Relaxed surfaces of TiCr2 (Fd-3m)

Miller indices refer to the conventional cell with roughly a = 6.8 Å. A slab's termination, or an adsorbate's site, needn't be the most stable one. Unless it was free, the lattice is the bulk crystal's, which may come from another functional.

A (311) slab with Cl added as an adsorbate (ClCr40Ti20), relaxed in r2SCAN with the first 33 atoms held:
61
Lattice="8.3562 0 0 2.7854 9.2381 0 0 0 24.9858" pbc="T T F"
Cr 5.04 4.766 6.309
Ti 7.681 1.482 6.954
Cr 6.719 4.263 7.042
Ti 9.068 6.057 6.953
Cr 2.04 1.618 7.145
Cr 4.311 9.1 7.131
Cr 3.485 6.516 7.248
Cr 2.769 4.159 7.268
Cr 8.336 8.798 7.33
Ti 4.896 2.358 7.497
Ti 6.263 6.853 7.494
Cr 9.008 3.573 8.105
Cr 10.517 8.188 8.11
Ti 3.497 0.199 8.96
Ti 4.85 4.828 8.996
Cr 6.28 0.638 9.138
Cr 2.791 2.944 9.155
Cr 6.973 2.955 9.168
Cr 7.644 5.231 9.184
Cr 4.182 7.549 9.157
Cr 8.355 7.535 9.154
Ti 0.695 1.057 9.444
Ti 2.088 5.672 9.425
Cr 4.895 2.303 10.248
Cr 6.271 6.915 10.249
Ti 9.049 3.57 10.963
Ti 10.439 8.197 10.974
Cr 2.788 1.674 11.218
Cr 6.958 1.67 11.242
Cr 3.482 3.989 11.243
Cr 8.362 6.308 11.244
Cr 4.874 8.608 11.243
Cr 4.176 6.304 11.268
Ti 6.277 4.411 11.527
Ti 7.667 9.018 11.504
Cr 0.691 1.055 12.234
Cr 2.082 5.672 12.26
Ti 6.278 6.937 13.04
Ti 4.877 2.304 13.061
Cr 2.776 0.424 13.324
Cr 6.968 0.426 13.287
Cr 7.672 2.74 13.311
Cr 4.183 5.035 13.336
Cr 8.358 5.049 13.349
Cr 9.053 7.351 13.317
Ti 2.107 3.145 13.501
Ti 3.452 7.774 13.53
Cr 6.325 4.414 14.38
Cr 7.623 9.036 14.373
Ti 0.655 1.069 14.975
Ti 2.089 5.632 15.059
Cr 3.462 1.458 15.216
Cr 4.197 3.822 15.209
Cr 4.958 6.337 15.326
Cr 5.428 8.132 15.337
Cr 9.773 8.469 15.327
Cr 8.606 3.673 15.433
Ti 6.273 1.858 15.519
Ti 7.643 6.611 15.542
Cr 1.882 3.144 16.154
Cl 9.549 6.9 17.081

A (311) slab with Cl added as an adsorbate (ClCr40Ti20), relaxed in r2SCAN with the first 33 atoms held:
61
Lattice="8.3562 0 0 2.7854 9.2381 0 0 0 24.9858" pbc="T T F"
Cr 5.04 4.766 6.309
Ti 7.681 1.482 6.954
Cr 6.719 4.263 7.042
Ti 9.068 6.057 6.953
Cr 2.04 1.618 7.145
Cr 4.311 9.1 7.131
Cr 3.485 6.516 7.248
Cr 2.769 4.159 7.268
Cr 8.336 8.798 7.33
Ti 4.896 2.358 7.497
Ti 6.263 6.853 7.494
Cr 9.008 3.573 8.105
Cr 10.517 8.188 8.11
Ti 3.497 0.199 8.96
Ti 4.85 4.828 8.996
Cr 6.28 0.638 9.138
Cr 2.791 2.944 9.155
Cr 6.973 2.955 9.168
Cr 7.644 5.231 9.184
Cr 4.182 7.549 9.157
Cr 8.355 7.535 9.154
Ti 0.695 1.057 9.444
Ti 2.088 5.672 9.425
Cr 4.895 2.303 10.248
Cr 6.271 6.915 10.249
Ti 9.049 3.57 10.963
Ti 10.439 8.197 10.974
Cr 2.788 1.674 11.218
Cr 6.958 1.67 11.242
Cr 3.482 3.989 11.243
Cr 8.362 6.308 11.244
Cr 4.874 8.608 11.243
Cr 4.176 6.304 11.268
Ti 6.267 4.408 11.517
Ti 7.661 9.021 11.509
Cr 2.073 5.668 12.233
Cr 0.694 1.063 12.254
Ti 4.875 2.3 13.044
Ti 6.262 6.928 13.033
Cr 2.772 0.432 13.333
Cr 6.97 0.445 13.321
Cr 7.664 2.752 13.302
Cr 4.165 5.03 13.344
Cr 8.345 5.032 13.304
Cr 9.036 7.348 13.337
Ti 2.107 3.134 13.503
Ti 3.473 7.78 13.53
Cr 6.298 4.4 14.365
Cr 7.575 9.044 14.366
Ti 0.693 1.107 15.047
Ti 2.045 5.643 14.976
Cr 9.718 8.435 15.147
Cr 4.126 3.754 15.205
Cr 3.568 1.447 15.34
Cr 4.913 6.282 15.344
Cr 8.573 3.726 15.424
Cr 5.454 8.106 15.366
Ti 6.244 1.94 15.517
Ti 7.6 6.502 15.512
Cr 1.856 3.293 16.183
Cl 2.136 0.551 17.045

A (311) slab with OH added as an adsorbate (Cr40HOTi20), relaxed in r2SCAN with the first 33 atoms held:
62
Lattice="8.3562 0 0 2.7854 9.2381 0 0 0 24.9858" pbc="T T F"
Cr 5.04 4.766 6.309
Ti 7.681 1.482 6.954
Cr 6.719 4.263 7.042
Ti 9.068 6.057 6.953
Cr 2.04 1.618 7.145
Cr 4.311 9.1 7.131
Cr 3.485 6.516 7.248
Cr 2.769 4.159 7.268
Cr 8.336 8.798 7.33
Ti 4.896 2.358 7.497
Ti 6.263 6.853 7.494
Cr 9.008 3.573 8.105
Cr 10.517 8.188 8.11
Ti 3.497 0.199 8.96
Ti 4.85 4.828 8.996
Cr 6.28 0.638 9.138
Cr 2.791 2.944 9.155
Cr 6.973 2.955 9.168
Cr 7.644 5.231 9.184
Cr 4.182 7.549 9.157
Cr 8.355 7.535 9.154
Ti 0.695 1.057 9.444
Ti 2.088 5.672 9.425
Cr 4.895 2.303 10.248
Cr 6.271 6.915 10.249
Ti 9.049 3.57 10.963
Ti 10.439 8.197 10.974
Cr 2.788 1.674 11.218
Cr 6.958 1.67 11.242
Cr 3.482 3.989 11.243
Cr 8.362 6.308 11.244
Cr 4.874 8.608 11.243
Cr 4.176 6.304 11.268
Ti 6.273 4.402 11.531
Ti 7.666 9.025 11.501
Cr 2.083 5.677 12.237
Cr 0.699 1.058 12.26
Ti 6.276 6.925 13.039
Ti 4.874 2.299 13.069
Cr 2.78 0.43 13.326
Cr 6.967 0.427 13.281
Cr 7.668 2.724 13.335
Cr 4.187 5.038 13.343
Cr 8.354 5.036 13.323
Cr 9.055 7.351 13.298
Ti 2.113 3.16 13.508
Ti 3.456 7.789 13.535
Cr 6.318 4.403 14.398
Cr 7.623 9.014 14.364
Ti 2.073 5.69 14.979
Ti 0.676 1.112 15.078
Cr 3.462 1.464 15.213
Cr 4.217 3.823 15.23
Cr 4.943 6.382 15.35
Cr 5.474 8.123 15.334
Cr 9.768 8.359 15.305
Cr 8.629 3.766 15.44
Ti 6.235 1.827 15.532
Ti 7.706 6.548 15.524
Cr 1.923 3.262 16.153
O 7.574 0.589 16.535
H 7.846 0.477 17.453

A (311) slab with OH added as an adsorbate (Cr40HOTi20), relaxed in r2SCAN with the first 33 atoms held:
62
Lattice="8.3562 0 0 2.7854 9.2381 0 0 0 24.9858" pbc="T T F"
Cr 5.04 4.766 6.309
Ti 7.681 1.482 6.954
Cr 6.719 4.263 7.042
Ti 9.068 6.057 6.953
Cr 2.04 1.618 7.145
Cr 4.311 9.1 7.131
Cr 3.485 6.516 7.248
Cr 2.769 4.159 7.268
Cr 8.336 8.798 7.33
Ti 4.896 2.358 7.497
Ti 6.263 6.853 7.494
Cr 9.008 3.573 8.105
Cr 10.517 8.188 8.11
Ti 3.497 0.199 8.96
Ti 4.85 4.828 8.996
Cr 6.28 0.638 9.138
Cr 2.791 2.944 9.155
Cr 6.973 2.955 9.168
Cr 7.644 5.231 9.184
Cr 4.182 7.549 9.157
Cr 8.355 7.535 9.154
Ti 0.695 1.057 9.444
Ti 2.088 5.672 9.425
Cr 4.895 2.303 10.248
Cr 6.271 6.915 10.249
Ti 9.049 3.57 10.963
Ti 10.439 8.197 10.974
Cr 2.788 1.674 11.218
Cr 6.958 1.67 11.242
Cr 3.482 3.989 11.243
Cr 8.362 6.308 11.244
Cr 4.874 8.608 11.243
Cr 4.176 6.304 11.268
Ti 6.269 4.409 11.512
Ti 7.672 9.022 11.509
Cr 0.68 1.06 12.246
Cr 2.065 5.677 12.241
Ti 4.881 2.316 13.042
Ti 6.249 6.931 13.079
Cr 2.764 0.437 13.267
Cr 7.66 2.737 13.285
Cr 4.162 5.045 13.287
Cr 8.357 5.039 13.292
Cr 6.959 0.432 13.362
Cr 9.039 7.334 13.363
Ti 2.094 3.154 13.477
Ti 3.495 7.768 13.581
Cr 7.574 9.058 14.347
Cr 6.274 4.391 14.362
Ti 0.751 1.102 15
Ti 2.095 5.595 15.017
Cr 9.724 8.382 15.156
Cr 3.428 1.595 15.323
Cr 4.112 3.744 15.305
Cr 8.455 3.759 15.279
Cr 4.856 5.981 15.341
Cr 5.65 8.465 15.36
Ti 6.257 1.943 15.534
Ti 7.579 6.473 15.568
Cr 2.088 3.14 16.208
O 5.93 7.013 16.71
H 5.748 7.046 17.655
